Relaxed crystal structures

Li3SbSe4 (I-42m), relaxed in r2SCAN:
{"group": "I-42m", "cell": {"a": 5.972, "c": 11.369}, "sites": [["Li", "2a", 0, 0, 0], ["Li", "4d", 0, 0.5, 0.25], ["Sb", "2b", 0, 0, 0.5], ["Se", "8i", 0.2403, 0.2403, 0.372]]}

ZnGa3Sb4 (I-42m), relaxed in r2SCAN:
{"group": "I-42m", "cell": {"a": 6.108, "c": 12.214}, "sites": [["Zn", "2a", 0, 0, 0], ["Ga", "2b", 0, 0, 0.5], ["Ga", "4d", 0, 0.5, 0.25], ["Sb", "8i", 0.2478, 0.2478, 0.1237]]}
